Relaxed structures from a DFT study of these cases:
- a Si vacancy with added H near the interface of HfO2/SiO2 on Si0.75Ge0.25(001) strained to Si
- a Si vacancy near the interface of HfO2/SiO2 on Si0.75Ge0.25(001) strained to Si

They can include metastable forms and reference structures, such as a clean host or a free molecule. Learned potentials proposed many of the starting structures, and made any amorphous part.

A periodic cell (Ge22H5Hf33O130Si99, net moment 1 μB), relaxed in HSE06:
289
Lattice="10.8885 0 0 0 10.8885 0 1.0626 -0.3853 38.1647" pbc="T T T"
O 2.837 2.766 0.104
Si 4.041 3.86 0.236
O 8.311 8.132 0.155
Si 9.473 9.266 0.216
Si 1.595 1.744 0.343
Si 1.996 7.067 0.301
Si 4.065 9.394 0.291
Si 7.201 6.982 0.416
Si 7.493 1.798 0.506
Si 9.128 3.562 0.509
Si 0.241 8.138 1.508
Si 8.51 0.046 1.643
Ge 2.827 0.059 1.559
Si 5.668 2.775 1.616
Si 3.063 5.509 1.641
Ge 5.58 8.181 1.64
Ge 8.293 5.385 1.75
Ge 0.059 2.75 1.775
Si 4.294 1.384 2.948
Ge 1.549 4.216 2.997
Si 9.805 6.788 2.963
Si 1.513 9.522 2.975
Ge 7.014 9.613 2.975
Si 6.9 4.083 3.143
Si 4.326 6.803 3.115
Si 9.76 1.286 3.181
Ge 8.398 8.155 4.348
Si 5.615 0.051 4.372
Ge 2.923 2.743 4.359
Si 8.335 2.705 4.423
Si 0.19 5.508 4.434
Si 2.904 8.202 4.366
Si 5.636 5.466 4.516
Si 0.255 10.839 4.474
Si 1.553 6.859 5.746
Si 4.279 9.565 5.747
Si 1.583 1.369 5.8
Si 6.982 1.358 5.764
Si 4.242 4.111 5.794
Si 9.716 4.093 5.764
Si 7.033 6.819 5.814
Si 9.741 9.511 5.773
Ge 5.606 2.714 7.134
Si 11.073 2.73 7.135
Si 5.653 8.211 7.121
Si 2.966 0.048 7.158
Ge 8.37 -0.012 7.151
Ge 2.881 5.496 7.162
Si 8.399 5.462 7.164
Ge 11.063 8.145 7.175
Si 9.754 1.362 8.536
Si 1.488 4.112 8.52
Ge 6.985 4.112 8.536
Si 4.293 6.884 8.499
Si 7.015 9.497 8.547
Ge 1.565 9.579 8.535
Si 4.294 1.372 8.58
Si 9.71 6.788 8.593
Si 2.905 2.81 9.837
Si 5.704 0 9.899
Si 11.075 0.013 9.94
Ge 8.333 2.667 9.949
Si 5.607 5.535 9.853
Si 11.051 5.434 9.959
Si 8.357 8.148 9.96
Ge 2.953 8.209 9.969
Si 1.627 1.401 11.165
Si 4.209 4.242 11.196
Si 9.656 4.073 11.294
Si 1.536 6.812 11.301
Si 6.967 6.767 11.289
Si 9.716 9.524 11.334
Si 4.4 9.588 11.297
Si 7.04 1.23 11.371
H 5.127 3.344 11.954
Ge 11.064 2.643 12.528
Ge 3.203 0.293 12.575
Ge 8.127 5.244 12.726
Si 2.945 5.57 12.7
Ge 5.694 8.171 12.727
Si 11.103 8.171 12.677
Si 8.373 -0.084 12.82
Si 1.746 9.654 13.802
Ge 1.562 4.059 13.871
Si 9.665 6.748 13.989
Si 9.801 1.296 14.059
Si 4.71 1.647 14.211
Si 4.248 6.926 14.181
Si 6.632 3.689 14.293
Ge 7.044 9.457 14.347
Si 0.653 0.206 15.238
Si 2.775 2.565 15.205
Si 10.824 5.137 15.176
Si 8.617 2.847 15.328
Si 3.31 8.843 15.328
Si 5.146 10.503 15.416
Si 5.766 5.645 15.455
O 1.782 1.332 15.603
Si 8.222 7.706 15.582
O 9.663 4.068 15.695
O 7.096 6.539 15.771
H 0.639 5.745 16.322
O 3.041 3.361 16.591
O 8.217 2.088 16.721
O 11.265 10.322 16.662
O 2.518 8.708 16.793
H 5.456 -0.136 16.854
O 5.071 5.45 16.92
O 8.847 7.973 17.084
Si 1.296 9.392 17.639
O 6.491 3.56 17.966
Si 2.59 3.373 18.136
Si 7.862 2.712 18.169
O 10.065 5.906 18.191
O 1.072 3.972 18.264
Si 5.316 4.631 18.282
Si 9.786 7.491 18.326
O 11.199 8.273 18.266
O 9.222 3.481 18.645
O 2.657 1.876 18.712
O 3.846 4.166 18.822
Si 10.508 4.483 18.832
O 1.946 10.246 18.851
O 7.409 1.563 19.186
O 5.966 5.525 19.463
Si 2.056 0.746 19.68
O 9.036 7.764 19.768
O 0.561 1.266 20.06
O 6.652 10.091 20.145
Si 7.52 0.559 20.43
O 10.717 4.705 20.403
O 9.118 0.269 20.585
O 2.926 0.585 21.025
Si 6.376 5.174 20.988
Si 10.38 1.028 21.219
O 7.813 4.521 21.281
Si 9.197 7.983 21.37
Hf 5.989 8.802 21.463
O 5.267 4.155 21.619
O 6.363 6.656 21.666
O 7.084 1.196 21.836
O 3.243 5.762 21.839
O 10.356 8.94 21.771
Hf 9.704 4.456 22.009
O 4.146 8.231 22.044
O 10.022 2.405 22.07
O 9.307 6.571 22.218
O 7.848 8.554 22.186
O 2.841 3.15 22.346
O 1.552 7.705 22.319
Si 3.875 4.372 22.37
O 11.023 0.271 22.501
Si 3.012 7.192 22.539
O 5.405 10.259 22.751
Hf 3.131 1.037 22.94
O 11.271 4.807 23.325
Hf 0.69 9.234 23.294
O 2.585 9.962 23.447
Hf 7.573 6.637 23.485
Hf 6.571 0.842 23.713
O 4.883 1.936 23.748
O 1.576 1.815 23.886
O 3.828 4.606 24.022
O 6.465 5.015 23.994
Hf 10.428 1.539 24.118
O 8.848 4.869 24.115
O 8.4 1.987 24.185
O 3.344 7.215 24.211
O 5.875 7.611 24.208
Hf 1.834 3.826 24.348
Hf 4.434 9.194 24.296
O 11.456 7.827 24.827
Hf 10.419 6.033 24.901
O 8.72 7.44 24.947
O 10.631 10.607 24.902
O 6.211 10.148 25.071
O 3.705 0.327 25.237
Hf 7.491 3.61 25.184
Hf 5.037 5.921 25.157
O 10.998 3.059 25.427
O 1.368 5.482 25.629
O 6.566 1.675 25.706
Hf 4.529 2.187 25.878
O 2.705 3.002 26.061
O 5.577 4.007 26.096
Hf 2.15 7.314 26.179
O 3.701 8.771 26.195
O 6.69 6.266 26.497
O 3.749 6.025 26.675
O 8.6 9.764 26.691
O 9.777 5.994 26.774
Hf 6.816 -0.251 26.932
Hf 8.293 7.577 26.949
O 1.449 0.768 27.024
O 1.273 9.116 27.041
Hf 10.52 10.423 26.957
O 7.978 3.751 27.079
Hf 3.011 10.466 27.08
O 9.923 1.451 27.213
Hf 0.929 2.705 27.329
O 4.684 0.892 27.517
O 6.5 8.813 27.732
Hf 6.503 4.914 28.064
O 1.936 6.896 28.235
O 9.967 7.929 28.188
O 7.255 1.134 28.355
O 10.379 3.909 28.368
Hf 8.866 2.494 28.548
O 2.235 3.778 28.487
O 4.902 3.673 28.631
Hf 3.37 5.462 28.658
O 8.016 6.17 28.713
Hf 9.948 5.853 28.914
O 5.209 6.389 29.014
O 2.763 9.712 29.042
O 10.615 10.322 29.036
Hf 0.824 8.504 29.143
Hf 5.589 1.878 29.369
O 0.915 1.861 29.525
O 7.29 3.46 29.576
Hf 5.763 8.324 29.56
O 5.398 10.475 29.813
O 3.725 1.502 30.065
O 11.057 6.929 30.278
O 9.262 1.866 30.435
Hf 2.35 2.963 30.369
O 2.889 5.096 30.541
O 7.373 8.207 30.543
Hf 10.886 0.477 30.749
Hf 3.605 10.359 30.689
O 9.535 4.641 30.92
O 4.407 8.475 31.063
O 0.893 9.349 31.051
O 5.848 2.488 31.41
Hf 7.922 3.232 31.566
O 1.94 0.837 31.766
O 1.057 3.678 31.828
Si 10.577 4.485 32.133
Si 7.709 8.399 32.108
O 3.503 3.377 32.228
O 7.068 4.915 32.25
Hf 11.156 7.855 32.309
O 9.873 0.088 32.441
O 2.393 7.204 32.425
O 9.167 7.837 32.367
O 7.461 9.943 32.487
Hf 2.511 5.178 32.623
Si 4.823 2.589 32.678
O 7.809 1.697 32.798
O 11.236 5.801 32.78
O 6.502 7.582 32.922
O 3.209 9.831 32.864
O 4.246 1.109 33.042
Si 8.406 0.238 33.091
O 4.728 5.944 33.108
Hf 4.052 7.944 33.128
Si 2.738 0.464 33.154
O 9.768 3.574 33.24
Si 6.375 5.932 33.257
O 5.423 3.3 34.015
O 11.182 8.703 34.101
O 1.915 0.773 34.469
O 2.437 5.192 34.582
O 8.259 0.054 34.713
O 7.183 5.834 34.669
Si 9.979 3.418 34.899
O 3.415 7.6 34.982
O 11.505 2.87 35.242
O 8.792 2.484 35.429
O 9.624 4.892 35.44
O 9.26 7.446 35.413
O 3.481 2.517 35.496
Si 5.105 2.776 35.541
Si 10.753 8.122 35.533
Si 1.95 1.941 35.601
Si 8.483 6.045 35.63
Si 2.44 6.439 35.605
Si 7.801 1.225 35.723
O 6.191 1.553 35.669
O 11.824 6.968 35.888
O 5.435 3.765 36.795
O 10.806 9.19 36.785
O 1.863 1.244 37.058
O 2.845 5.867 37.073
O 7.864 5.976 37.127
O 8.111 0.764 37.228
H 5.78 9.581 37.25
H 10.68 3.612 37.353
O 4.007 7.92 37.986

A periodic cell (Ge22H5Hf33O130Si99, charge +1), relaxed in HSE06:
289
Lattice="10.8885 0 0 0 10.8885 0 1.0626 -0.3853 38.1647" pbc="T T T"
O 2.777 2.745 0.138
Si 3.988 3.831 0.247
O 8.246 8.125 0.185
Si 9.422 9.244 0.221
Si 1.533 1.721 0.34
Si 1.935 7.034 0.3
Si 3.998 9.374 0.301
Si 7.145 6.962 0.412
Si 7.43 1.774 0.511
Si 9.06 3.541 0.519
Si 0.176 8.101 1.52
Ge 2.752 0.033 1.568
Si 5.599 2.739 1.639
Ge 5.515 8.151 1.641
Si 8.447 0.021 1.653
Si 3.001 5.48 1.651
Ge 10.879 2.718 1.777
Ge 8.222 5.363 1.759
Si 4.204 1.348 2.967
Ge 1.475 4.187 3
Si 9.73 6.764 2.98
Si 1.439 9.494 2.985
Ge 6.941 9.588 2.979
Si 4.26 6.779 3.122
Si 9.688 1.264 3.192
Si 6.832 4.064 3.153
Si 5.531 0.013 4.385
Ge 2.82 2.702 4.379
Si 8.261 2.685 4.436
Si 11.002 5.47 4.446
Ge 8.316 8.13 4.366
Si 2.834 8.173 4.375
Si 5.563 5.443 4.53
Si 0.171 10.807 4.486
Si 1.48 6.827 5.746
Si 1.464 1.337 5.841
Si 6.893 1.336 5.758
Si 4.169 4.063 5.781
Si 9.638 4.068 5.791
Si 6.954 6.795 5.843
Si 4.197 9.524 5.773
Si 9.652 9.494 5.791
Ge 5.526 2.687 7.146
Ge 2.806 5.431 7.146
Si 2.876 0.016 7.17
Ge 8.259 -0.024 7.157
Si 10.931 2.68 7.207
Si 8.325 5.437 7.193
Ge 10.985 8.112 7.172
Si 5.574 8.176 7.169
Si 1.407 4.083 8.518
Si 4.196 6.798 8.504
Ge 1.463 9.554 8.535
Si 4.224 1.328 8.582
Si 9.528 1.357 8.632
Ge 6.914 4.068 8.559
Si 9.639 6.775 8.608
Si 6.925 9.506 8.58
Si 2.824 2.739 9.845
Si 10.923 -0.015 9.908
Si 5.595 5.495 9.917
Ge 2.842 8.115 9.926
Si 5.588 -0.027 9.959
Si 10.972 5.382 9.956
Si 8.289 8.166 9.954
Ge 8.074 2.638 10.156
Si 1.456 1.361 11.11
Si 4.01 4.319 11.102
Si 4.274 9.465 11.239
Si 9.582 4.066 11.318
Si 1.455 6.757 11.297
Si 6.935 6.818 11.315
Si 9.612 9.54 11.361
Si 6.599 1.23 11.693
Ge 2.907 0.065 12.42
Ge 11.016 2.655 12.538
Ge 8.296 5.477 12.731
Si 2.94 5.57 12.746
Ge 5.666 8.214 12.747
Si 11.032 8.156 12.688
Si 8.295 -0.018 12.866
Si 4.543 1.307 13.627
H 6.156 3.277 13.589
Si 1.64 9.539 13.817
Ge 1.567 4.045 13.855
Si 9.801 1.32 14.098
Si 9.734 6.815 14.107
Si 4.27 6.925 14.197
Si 7.068 4.184 14.334
Ge 7.064 9.497 14.384
Si 2.869 2.502 15.044
Si 0.672 0.181 15.241
Si 5.051 10.484 15.224
Si 10.974 5.199 15.25
Si 3.287 8.802 15.3
O 1.898 1.25 15.432
Si 8.786 2.962 15.396
Si 5.857 5.804 15.53
Si 8.278 7.831 15.676
O 9.914 4.077 15.843
O 7.041 6.826 15.977
H 0.884 5.851 16.306
O 3.174 3.215 16.471
H 5.19 0.206 16.577
O 8.264 2.15 16.705
O 11.349 10.372 16.708
O 2.559 8.711 16.786
O 5.091 5.457 16.913
O 8.974 8.079 17.13
Si 1.371 9.407 17.673
Si 2.656 3.312 18.021
O 6.562 3.602 17.951
O 1.145 3.951 18.146
O 10.158 5.918 18.143
Si 7.917 2.738 18.179
Si 5.356 4.632 18.274
O 11.297 8.277 18.302
Si 9.884 7.501 18.358
O 2.691 1.832 18.63
O 9.29 3.495 18.63
O 3.883 4.115 18.731
Si 10.598 4.48 18.784
O 2.04 10.229 18.882
O 7.451 1.58 19.172
O 5.962 5.531 19.464
Si 2.125 0.754 19.679
O 9.111 7.74 19.779
O 0.625 1.269 20.043
O 6.708 10.098 20.13
Si 7.571 0.567 20.421
O 10.813 4.698 20.353
O 9.174 0.291 20.552
O 3.006 0.63 21.012
Si 6.42 5.181 20.981
Si 10.435 1.042 21.201
O 7.871 4.538 21.231
Si 9.25 7.99 21.382
Hf 6.035 8.815 21.46
O 5.318 4.159 21.618
O 6.417 6.664 21.653
O 7.136 1.2 21.826
O 3.294 5.771 21.826
O 10.402 8.96 21.762
O 10.07 2.423 22.042
Hf 9.772 4.475 21.967
O 4.191 8.239 22.017
O 9.365 6.577 22.219
O 7.898 8.559 22.179
O 2.886 3.163 22.34
O 1.597 7.717 22.301
Si 3.922 4.382 22.367
O 11.073 0.287 22.484
Si 3.058 7.203 22.523
O 5.454 10.267 22.743
Hf 3.177 1.055 22.943
O 11.313 4.813 23.302
Hf 0.74 9.245 23.286
O 2.634 9.974 23.427
Hf 7.613 6.64 23.479
Hf 6.615 0.852 23.709
O 4.927 1.947 23.743
O 1.615 1.829 23.877
O 3.869 4.618 24.017
O 6.504 5.023 23.987
Hf 10.467 1.551 24.103
O 8.889 4.869 24.09
O 8.439 1.992 24.171
O 3.386 7.23 24.196
O 5.916 7.62 24.194
Hf 1.876 3.838 24.341
Hf 4.474 9.205 24.29
O 11.493 7.834 24.811
Hf 10.451 6.038 24.888
O 8.756 7.442 24.939
O 10.67 10.621 24.887
O 6.243 10.159 25.066
O 3.737 0.341 25.228
Hf 7.532 3.617 25.176
Hf 5.074 5.933 25.152
O 11.03 3.071 25.414
O 1.402 5.491 25.614
O 6.605 1.684 25.699
Hf 4.566 2.198 25.879
O 2.74 3.011 26.053
O 5.614 4.018 26.088
Hf 2.181 7.322 26.171
O 3.732 8.782 26.185
O 6.719 6.276 26.491
O 3.779 6.034 26.667
O 8.634 9.766 26.68
O 9.809 5.996 26.762
Hf 6.852 -0.248 26.928
Hf 8.324 7.58 26.943
Hf 10.551 10.434 26.944
O 1.478 0.777 27.017
O 1.301 9.122 27.031
O 8.008 3.757 27.075
Hf 3.041 10.475 27.073
O 9.948 1.46 27.204
Hf 0.951 2.712 27.317
O 4.712 0.898 27.513
O 6.53 8.821 27.731
Hf 6.526 4.916 28.054
O 1.958 6.898 28.225
O 9.993 7.926 28.183
O 7.278 1.135 28.354
O 10.403 3.912 28.365
Hf 8.889 2.497 28.544
O 2.256 3.777 28.48
O 4.922 3.673 28.616
Hf 3.391 5.462 28.648
O 8.043 6.169 28.703
Hf 9.973 5.854 28.906
O 5.229 6.39 29.008
O 2.784 9.714 29.035
O 10.637 10.324 29.024
Hf 0.845 8.507 29.136
Hf 5.606 1.879 29.363
O 0.924 1.862 29.52
O 7.304 3.458 29.572
Hf 5.775 8.327 29.552
O 5.413 10.478 29.811
O 3.74 1.506 30.061
O 11.076 6.932 30.277
O 9.273 1.864 30.435
Hf 2.358 2.962 30.361
O 2.9 5.1 30.533
O 7.381 8.199 30.541
Hf 10.895 0.476 30.741
Hf 3.621 10.363 30.683
O 9.541 4.638 30.921
O 0.902 9.351 31.046
O 4.421 8.477 31.065
O 5.856 2.487 31.413
Hf 7.931 3.229 31.559
O 1.949 0.839 31.759
O 1.065 3.681 31.824
Si 10.584 4.486 32.132
Si 7.712 8.395 32.105
O 3.509 3.38 32.222
O 7.07 4.908 32.25
Hf 11.157 7.856 32.299
O 9.881 0.082 32.438
O 2.395 7.209 32.424
O 9.17 7.833 32.368
O 7.465 9.94 32.484
Hf 2.517 5.181 32.608
Si 4.826 2.591 32.674
O 7.819 1.696 32.802
O 11.239 5.803 32.779
O 6.506 7.578 32.922
O 3.215 9.832 32.867
Si 8.413 0.234 33.084
Si 2.74 0.465 33.149
O 4.246 1.115 33.051
O 4.725 5.943 33.1
Hf 4.053 7.946 33.123
O 9.774 3.574 33.242
Si 6.371 5.929 33.248
O 5.408 3.302 34.024
O 11.173 8.694 34.108
O 1.904 0.77 34.46
O 2.431 5.181 34.575
O 8.259 0.047 34.71
O 7.169 5.824 34.669
Si 9.968 3.411 34.896
O 3.415 7.587 34.987
O 11.49 2.865 35.257
O 8.784 2.476 35.439
O 9.247 7.433 35.429
O 3.465 2.5 35.517
Si 5.087 2.762 35.539
O 9.61 4.88 35.452
Si 10.742 8.107 35.531
Si 1.931 1.93 35.595
Si 8.466 6.032 35.626
Si 2.432 6.428 35.594
Si 7.789 1.217 35.712
O 6.179 1.544 35.665
O 11.82 6.963 35.899
O 5.404 3.733 36.819
O 10.775 9.166 36.802
O 1.824 1.224 37.053
O 2.82 5.84 37.071
O 7.834 5.958 37.124
O 8.074 0.752 37.228
H 5.713 9.567 37.264
H 10.618 3.595 37.368
O 3.932 7.906 38.014

A periodic cell (Ge22H5Hf33O130Si99, charge -3), relaxed in HSE06:
289
Lattice="10.8885 0 0 0 10.8885 0 1.0626 -0.3853 38.1647" pbc="T T T"
O 2.762 2.794 0.185
O 8.22 8.163 0.205
Si 9.399 9.281 0.238
Si 3.973 3.882 0.28
Si 1.915 7.079 0.314
Si 3.98 9.421 0.333
Si 1.522 1.768 0.398
Si 7.114 7.004 0.431
Si 7.41 1.808 0.539
Si 9.043 3.577 0.554
Si 0.155 8.145 1.537
Ge 2.742 0.079 1.607
Si 8.432 0.06 1.679
Si 5.585 2.789 1.663
Si 2.978 5.531 1.674
Ge 5.496 8.196 1.67
Ge 10.861 2.766 1.821
Ge 8.2 5.409 1.778
Si 4.193 1.405 2.996
Ge 1.46 4.24 3.035
Si 9.709 6.811 3.001
Si 1.419 9.536 3.01
Ge 6.924 9.633 3.009
Si 4.238 6.824 3.15
Si 9.668 1.305 3.225
Si 6.814 4.11 3.179
Si 5.518 0.071 4.405
Ge 2.807 2.753 4.412
Si 2.814 8.221 4.399
Ge 8.298 8.173 4.394
Si 0.157 -0.036 4.515
Si 8.241 2.729 4.462
Si 10.981 5.524 4.47
Si 5.543 5.486 4.556
Si 6.879 1.383 5.793
Si 4.155 4.111 5.82
Si 9.616 4.115 5.811
Si 1.464 6.874 5.771
Si 9.636 9.539 5.818
Si 4.178 9.589 5.783
Si 1.447 1.389 5.872
Si 6.932 6.842 5.87
Ge 8.252 0.021 7.19
Si 2.865 0.071 7.197
Ge 5.517 2.731 7.182
Si 10.906 2.735 7.229
Ge 2.788 5.489 7.169
Si 8.3 5.475 7.219
Si 5.55 8.25 7.171
Ge 10.969 8.16 7.194
Si 1.396 4.115 8.536
Si 4.195 6.879 8.501
Si 4.214 1.371 8.624
Ge 6.895 4.117 8.607
Si 9.624 6.814 8.623
Si 6.909 9.55 8.608
Ge 1.447 9.605 8.556
Si 9.511 1.41 8.669
Si 2.824 2.819 9.848
Si 10.919 0.038 9.934
Si 5.54 5.581 9.879
Ge 2.824 8.169 9.941
Si 5.603 0.027 10.005
Si 10.955 5.425 9.965
Si 8.274 8.194 9.976
Ge 8.038 2.661 10.208
Si 1.498 1.396 11.112
Si 4.132 4.272 11.182
Si 9.562 4.105 11.326
Si 1.422 6.815 11.312
Si 6.937 6.802 11.316
Si 4.284 9.499 11.255
Si 9.589 9.585 11.374
Si 6.579 1.26 11.818
H 5.055 3.435 11.999
Ge 2.967 0.132 12.456
Ge 11.012 2.674 12.509
Si 2.919 5.621 12.668
Ge 5.667 8.201 12.745
Si 10.991 8.189 12.674
Ge 8.193 5.39 12.791
Si 8.293 -0.002 12.901
Si 4.681 1.362 13.677
Ge 1.584 4.068 13.802
Si 1.665 9.547 13.76
Si 9.812 1.358 14.095
Si 9.703 6.798 14.066
Si 6.859 3.867 14.151
Si 4.299 6.852 14.181
Ge 7.073 9.464 14.398
Si 2.905 2.524 14.978
Si 0.708 0.204 15.17
Si 10.961 5.194 15.201
Si 3.309 8.755 15.226
Si 5.054 10.459 15.221
Si 8.717 3.02 15.326
O 1.938 1.27 15.394
Si 5.936 5.633 15.439
Si 8.273 7.769 15.67
O 9.89 4.095 15.806
O 7.061 6.727 15.911
H 0.854 5.854 16.268
O 3.161 3.295 16.393
H 5.182 0.109 16.607
O 0.468 10.364 16.626
O 8.254 2.173 16.654
O 2.544 8.653 16.7
O 5.195 5.324 16.862
O 8.917 8.023 17.161
Si 1.369 9.376 17.566
Si 2.659 3.337 17.94
O 6.55 3.463 18.085
O 1.158 3.976 18.125
Si 7.963 2.674 18.16
O 10.16 5.91 18.175
O 11.291 8.269 18.224
Si 5.388 4.57 18.265
Si 9.887 7.492 18.363
O 2.664 1.819 18.451
O 9.317 3.472 18.593
O 3.888 4.092 18.697
Si 10.607 4.463 18.778
O 2.048 10.206 18.761
O 7.651 1.445 19.127
O 5.977 5.501 19.445
Si 2.133 0.743 19.513
O 9.221 7.771 19.829
O 0.644 1.252 19.939
O 6.823 10.011 20.07
Si 7.678 0.466 20.405
O 10.81 4.63 20.355
O 9.273 0.171 20.635
O 3.077 0.633 20.796
Si 6.421 5.117 20.966
Si 10.549 0.978 21.178
O 7.864 4.441 21.189
O 4.187 8.127 21.397
Hf 6.05 8.733 21.363
Si 9.284 7.944 21.451
O 5.295 4.102 21.571
O 3.244 5.728 21.707
O 6.427 6.571 21.681
O 7.165 1.122 21.774
O 10.133 2.335 22.028
Hf 9.749 4.397 21.96
O 10.353 8.935 22
O 2.838 3.152 22.216
O 9.396 6.489 22.206
O 1.692 7.803 22.182
O 7.895 8.447 22.183
Si 3.878 4.366 22.275
Si 3.164 7.243 22.28
O 11.364 0.273 22.391
Hf 3.102 1.055 22.719
O 5.53 10.071 22.722
O 11.299 4.738 23.268
Hf 0.884 9.222 23.316
O 2.815 10.01 23.423
Hf 7.617 6.605 23.504
O 4.81 1.721 23.62
Hf 6.626 0.777 23.663
O 1.689 1.812 23.893
O 3.86 4.579 23.931
O 3.591 7.283 23.905
O 6.488 4.965 23.964
Hf 10.524 1.529 24.092
O 8.885 4.811 24.077
O 8.479 1.933 24.152
Hf 1.895 3.819 24.314
O 6 7.585 24.278
Hf 4.568 9.23 24.427
Hf 10.469 5.996 24.831
O 11.571 7.809 24.8
O 8.849 7.387 24.902
O 10.806 10.618 24.869
O 6.439 10.099 25.023
Hf 5.067 5.893 25.118
Hf 7.5 3.567 25.173
O 11.046 3.002 25.405
O 4 0.143 25.472
O 1.433 5.455 25.528
O 6.53 1.711 25.551
Hf 4.521 2.162 25.86
O 2.717 3.027 26.03
O 5.569 3.984 26.085
O 3.649 8.601 26.144
Hf 2.126 7.247 26.267
O 6.792 6.199 26.443
O 3.747 5.974 26.632
O 9.946 5.933 26.738
O 8.778 9.691 26.666
Hf 8.462 7.555 26.937
Hf 10.647 10.403 26.948
Hf 6.815 10.472 26.965
O 1.635 0.727 27.147
O 7.986 3.696 27.07
O 1.361 9.071 27.143
O 10.027 1.414 27.218
Hf 3.265 10.324 27.227
Hf 1.012 2.623 27.322
O 4.57 1.275 27.641
O 6.936 8.599 27.805
Hf 6.568 4.971 28.058
O 10.085 7.835 28.219
O 7.244 1.092 28.279
O 1.917 6.806 28.267
O 10.407 3.831 28.384
Hf 8.87 2.426 28.503
O 2.261 3.749 28.505
O 4.94 3.864 28.738
Hf 3.474 5.428 28.673
O 8.151 6.057 28.721
Hf 10.075 5.788 28.894
O 5.209 6.536 28.923
O 10.655 10.283 29.042
Hf 0.877 8.479 29.2
O 2.847 9.636 29.211
Hf 5.577 1.89 29.349
Hf 5.63 8.549 29.343
O 0.905 1.846 29.607
O 7.294 3.393 29.562
O 5.421 -0.198 29.983
O 3.712 1.589 30.17
O 11.101 6.889 30.344
O 9.221 1.808 30.423
Hf 2.321 2.993 30.393
O 7.229 8.376 30.454
O 2.879 5.128 30.554
Hf 10.857 0.456 30.756
Hf 3.634 10.456 30.814
O 9.533 4.593 30.974
O 4.464 8.583 31.145
O 11.712 9.347 31.106
O 5.831 2.548 31.461
Hf 7.896 3.222 31.531
O 1.903 0.829 31.846
O 1.051 3.721 31.885
Si 7.617 8.466 31.993
Si 10.556 4.491 32.198
O 3.471 3.423 32.283
O 7.08 4.92 32.265
O 9.086 7.893 32.256
Hf 11.064 7.853 32.3
O 2.367 7.239 32.435
O 9.852 0.107 32.488
O 7.413 9.981 32.519
Hf 2.485 5.222 32.615
Si 4.793 2.631 32.701
O 7.806 1.734 32.841
O 11.178 5.822 32.854
O 6.488 7.598 32.883
O 3.195 9.86 32.982
Si 8.378 0.259 33.106
O 4.201 1.157 33.104
O 4.718 5.959 33.108
Hf 4.056 7.97 33.079
Si 2.699 0.486 33.227
Si 6.366 5.963 33.225
O 9.782 3.574 33.324
O 5.379 3.329 34.066
O 11.104 8.717 34.117
O 1.871 0.805 34.543
O 2.414 5.217 34.598
O 8.219 0.078 34.743
O 7.149 5.87 34.669
Si 9.948 3.439 34.96
O 3.424 7.624 35.003
O 11.471 2.908 35.349
O 8.77 2.498 35.514
O 9.568 4.904 35.52
O 9.227 7.454 35.465
Si 10.721 8.134 35.546
O 3.443 2.537 35.585
Si 5.065 2.802 35.574
Si 8.427 6.064 35.645
Si 2.436 6.479 35.593
Si 7.763 1.243 35.748
O 6.154 1.584 35.723
Si 1.911 1.972 35.661
O 11.818 7.013 35.922
O 10.746 9.199 36.819
O 5.384 3.78 36.852
O 1.807 1.259 37.118
O 2.811 5.889 37.085
O 7.78 6.012 37.143
O 8.046 0.767 37.266
H 5.693 9.613 37.295
H 10.613 3.632 37.411
O 3.91 7.959 38.045
